Relaxed structures: Mn2Cu3Ge

In Mn2Cu3Ge, every Mn atom was replaced by Mg, Cr or Fe. Each began in the structure of Mn2Cu3Ge, and the atoms and the lattice relaxed within its symmetry.

Mn2Cu3Ge (P63/mmc), spin-polarized, not the ground state, relaxed in r2SCAN (VASP):
{"group": "P6_3/mmc", "cell": {"a": 4.915, "c": 7.757}, "sites": [["Cu", "6h", 0.1717, 0.3434, 0.75], ["Ge", "2a", 0, 0, 0], ["Mn", "4f", "1/3", "2/3", 0.0601]]}

Mn2Cu3Ge (P63/mmc), spin-polarized, not the ground state, relaxed in PBEsol (VASP):
{"group": "P6_3/mmc", "cell": {"a": 4.813, "c": 7.68}, "sites": [["Cu", "6h", 0.1718, 0.3436, 0.75], ["Ge", "2a", 0, 0, 0], ["Mn", "4f", "1/3", "2/3", 0.0563]]}

Mn2Cu3Ge (P63/mmc), spin-polarized, not the ground state, relaxed in WC (GPAW):
{"group": "P6_3/mmc", "cell": {"a": 4.823, "c": 7.713}, "sites": [["Cu", "6h", 0.1718, 0.3436, 0.75], ["Ge", "2a", 0, 0, 0], ["Mn", "4f", "1/3", "2/3", 0.0578]]}

Mn2Cu3Ge (P63/mmc), spin-polarized, not the ground state, relaxed in MS2 (VASP):
{"group": "P6_3/mmc", "cell": {"a": 4.853, "c": 7.709}, "sites": [["Cu", "6h", 0.1719, 0.3438, 0.75], ["Ge", "2a", 0, 0, 0], ["Mn", "4f", "1/3", "2/3", 0.0591]]}

Mn2Cu3Ge (P63/mmc), spin-polarized, not the ground state, relaxed in OFR2 (VASP):
{"group": "P6_3/mmc", "cell": {"a": 4.857, "c": 7.668}, "sites": [["Cu", "6h", 0.172, 0.344, 0.75], ["Ge", "2a", 0, 0, 0], ["Mn", "4f", "1/3", "2/3", 0.0588]]}

Mg2Cu3Ge (P63/mmc), relaxed in r2SCAN (VASP):
{"group": "P6_3/mmc", "cell": {"a": 5.008, "c": 7.994}, "sites": [["Cu", "6h", 0.1706, 0.3413, 0.75], ["Ge", "2a", 0, 0, 0], ["Mg", "4f", "1/3", "2/3", 0.0628]]}

Mg2Cu3Ge (P63/mmc), relaxed in PBEsol (VASP):
{"group": "P6_3/mmc", "cell": {"a": 4.998, "c": 7.975}, "sites": [["Cu", "6h", 0.1706, 0.3413, 0.75], ["Ge", "2a", 0, 0, 0], ["Mg", "4f", "1/3", "2/3", 0.0631]]}

Mg2Cu3Ge (P63/mmc), relaxed in WC (GPAW):
{"group": "P6_3/mmc", "cell": {"a": 5.015, "c": 7.996}, "sites": [["Cu", "6h", 0.1708, 0.3416, 0.75], ["Ge", "2a", 0, 0, 0], ["Mg", "4f", "1/3", "2/3", 0.0632]]}

Mg2Cu3Ge (P63/mmc), relaxed in MS2 (VASP):
{"group": "P6_3/mmc", "cell": {"a": 4.995, "c": 7.951}, "sites": [["Cu", "6h", 0.1708, 0.3416, 0.75], ["Ge", "2a", 0, 0, 0], ["Mg", "4f", "1/3", "2/3", 0.0632]]}

Mg2Cu3Ge (P63/mmc), relaxed in OFR2 (VASP):
{"group": "P6_3/mmc", "cell": {"a": 4.985, "c": 7.954}, "sites": [["Cu", "6h", 0.1708, 0.3416, 0.75], ["Ge", "2a", 0, 0, 0], ["Mg", "4f", "1/3", "2/3", 0.0631]]}

Cr2Cu3Ge (P63/mmc), spin-polarized, not the ground state, unstable to distortion according to a learned potential, relaxed in PBEsol (VASP):
{"group": "P6_3/mmc", "cell": {"a": 4.812, "c": 7.802}, "sites": [["Cr", "4f", "1/3", "2/3", 0.0602], ["Cu", "6h", 0.171, 0.342, 0.75], ["Ge", "2a", 0, 0, 0]]}

Cr2Cu3Ge (P63/mmc), spin-polarized, not the ground state, unstable to distortion according to a learned potential, relaxed in WC (GPAW):
{"group": "P6_3/mmc", "cell": {"a": 4.835, "c": 7.826}, "sites": [["Cr", "4f", "1/3", "2/3", 0.0606], ["Cu", "6h", 0.1711, 0.3423, 0.75], ["Ge", "2a", 0, 0, 0]]}

Cr2Cu3Ge (P63/mmc), spin-polarized, not the ground state, unstable to distortion according to a learned potential, relaxed in MS2 (VASP):
{"group": "P6_3/mmc", "cell": {"a": 4.837, "c": 7.838}, "sites": [["Cr", "4f", "1/3", "2/3", 0.0618], ["Cu", "6h", 0.1708, 0.3416, 0.75], ["Ge", "2a", 0, 0, 0]]}

Cr2Cu3Ge (P63/mmc), spin-polarized, not the ground state, unstable to distortion according to a learned potential, relaxed in OFR2 (VASP):
{"group": "P6_3/mmc", "cell": {"a": 4.84, "c": 7.85}, "sites": [["Cr", "4f", "1/3", "2/3", 0.0612], ["Cu", "6h", 0.1708, 0.3417, 0.75], ["Ge", "2a", 0, 0, 0]]}

Fe2Cu3Ge (P63/mmc), spin-polarized, relaxed in PBEsol (VASP):
{"group": "P6_3/mmc", "cell": {"a": 4.698, "c": 7.585}, "sites": [["Cu", "6h", 0.1716, 0.3433, 0.75], ["Fe", "4f", "1/3", "2/3", 0.0644], ["Ge", "2a", 0, 0, 0]]}

Fe2Cu3Ge (P63/mmc), spin-polarized, relaxed in WC (GPAW):
{"group": "P6_3/mmc", "cell": {"a": 4.723, "c": 7.611}, "sites": [["Cu", "6h", 0.1717, 0.3435, 0.75], ["Fe", "4f", "1/3", "2/3", 0.0639], ["Ge", "2a", 0, 0, 0]]}

Fe2Cu3Ge (P63/mmc), spin-polarized, relaxed in MS2 (VASP):
{"group": "P6_3/mmc", "cell": {"a": 4.715, "c": 7.598}, "sites": [["Cu", "6h", 0.1718, 0.3435, 0.75], ["Fe", "4f", "1/3", "2/3", 0.0643], ["Ge", "2a", 0, 0, 0]]}

Fe2Cu3Ge (P63/mmc), spin-polarized, relaxed in OFR2 (VASP):
{"group": "P6_3/mmc", "cell": {"a": 4.723, "c": 7.57}, "sites": [["Cu", "6h", 0.1718, 0.3435, 0.75], ["Fe", "4f", "1/3", "2/3", 0.065], ["Ge", "2a", 0, 0, 0]]}
